Relaxed surfaces of Co3Ga2Sb (P4/nmm)

Miller indices refer to the conventional cell with roughly a = 4.1 Å, c = 10.1 Å. A slab's termination, or an adsorbate's site, needn't be the most stable one. Unless it was free, the lattice is the bulk crystal's, which may come from another functional.

A (001) slab (6 Co, 4 Ga and 2 Sb atoms), relaxed in RPBE:
12
Lattice="3.91 0 0 0 3.91 0 0 0 23.7195" pbc="T T F"
Sb 2.932 2.932 7.078
Co 2.932 0.977 8.731
Co 0.977 2.932 8.731
Ga 0.977 0.977 10.21
Ga 2.932 2.932 10.341
Co 2.932 0.977 11.86
Co 0.977 2.932 11.86
Ga 0.977 0.977 13.379
Ga 2.932 2.932 13.51
Co 2.932 0.977 14.988
Co 0.977 2.932 14.988
Sb 0.977 0.977 16.642

A (001) slab with Cl added as an adsorbate (1 Cl, 24 Co, 16 Ga and 8 Sb atoms), relaxed in RPBE with the first 28 atoms held:
49
Lattice="7.82 0 0 0 7.82 0 0 0 23.7195" pbc="T T F"
Sb 2.932 2.932 5.828
Sb 6.842 2.932 5.828
Sb 2.932 6.842 5.828
Sb 6.842 6.842 5.828
Co 2.932 0.977 7.481
Co 6.842 0.977 7.481
Co 0.977 2.932 7.481
Co 4.887 2.932 7.481
Co 2.932 4.887 7.481
Co 6.842 4.887 7.481
Co 0.977 6.842 7.481
Co 4.887 6.842 7.481
Ga 0.977 0.977 8.96
Ga 4.887 0.977 8.96
Ga 0.977 4.887 8.96
Ga 4.887 4.887 8.96
Ga 2.932 2.932 9.091
Ga 6.842 2.932 9.091
Ga 2.932 6.842 9.091
Ga 6.842 6.842 9.091
Co 2.932 0.977 10.61
Co 6.842 0.977 10.61
Co 0.977 2.932 10.61
Co 4.887 2.932 10.61
Co 2.932 4.887 10.61
Co 6.842 4.887 10.61
Co 0.977 6.842 10.61
Co 4.887 6.842 10.61
Ga 0.977 0.977 12.133
Ga 4.888 0.977 12.131
Ga 0.977 4.888 12.131
Ga 4.888 4.888 12.115
Ga 2.925 2.925 12.257
Ga 6.85 2.925 12.258
Ga 2.925 6.85 12.258
Ga 6.85 6.85 12.258
Co 2.927 0.977 13.746
Co 6.847 0.977 13.747
Co 0.977 2.927 13.746
Co 4.887 2.91 13.727
Co 2.91 4.887 13.727
Co 6.864 4.887 13.728
Co 0.977 6.847 13.747
Co 4.887 6.864 13.728
Sb 4.887 4.887 15.265
Sb 0.977 0.977 15.397
Sb 4.887 0.977 15.398
Sb 0.977 4.887 15.398
Cl 4.881 4.881 17.709

A (001) slab with Cl added as an adsorbate (1 Cl, 24 Co, 16 Ga and 8 Sb atoms), relaxed in RPBE with the first 28 atoms held:
49
Lattice="7.82 0 0 0 7.82 0 0 0 23.7195" pbc="T T F"
Sb 2.932 2.932 5.828
Sb 6.842 2.932 5.828
Sb 2.932 6.842 5.828
Sb 6.842 6.842 5.828
Co 2.932 0.977 7.481
Co 6.842 0.977 7.481
Co 0.977 2.932 7.481
Co 4.887 2.932 7.481
Co 2.932 4.887 7.481
Co 6.842 4.887 7.481
Co 0.977 6.842 7.481
Co 4.887 6.842 7.481
Ga 0.977 0.977 8.96
Ga 4.887 0.977 8.96
Ga 0.977 4.887 8.96
Ga 4.887 4.887 8.96
Ga 2.932 2.932 9.091
Ga 6.842 2.932 9.091
Ga 2.932 6.842 9.091
Ga 6.842 6.842 9.091
Co 2.932 0.977 10.61
Co 6.842 0.977 10.61
Co 0.977 2.932 10.61
Co 4.887 2.932 10.61
Co 2.932 4.887 10.61
Co 6.842 4.887 10.61
Co 0.977 6.842 10.61
Co 4.887 6.842 10.61
Ga 0.977 0.993 12.128
Ga 4.887 0.982 12.139
Ga 0.977 4.872 12.128
Ga 4.887 4.883 12.139
Ga 2.953 6.842 12.247
Ga 6.822 6.842 12.247
Ga 2.937 2.932 12.271
Ga 6.838 2.932 12.271
Co 0.977 6.842 13.647
Co 2.941 0.97 13.749
Co 6.834 0.97 13.749
Co 0.977 2.932 13.747
Co 2.941 4.895 13.749
Co 6.834 4.895 13.749
Co 4.887 2.932 13.765
Co 4.887 6.842 13.76
Sb 0.977 0.876 15.364
Sb 4.887 0.973 15.414
Sb 4.887 4.892 15.414
Sb 0.977 4.989 15.364
Cl 0.977 6.842 17.557
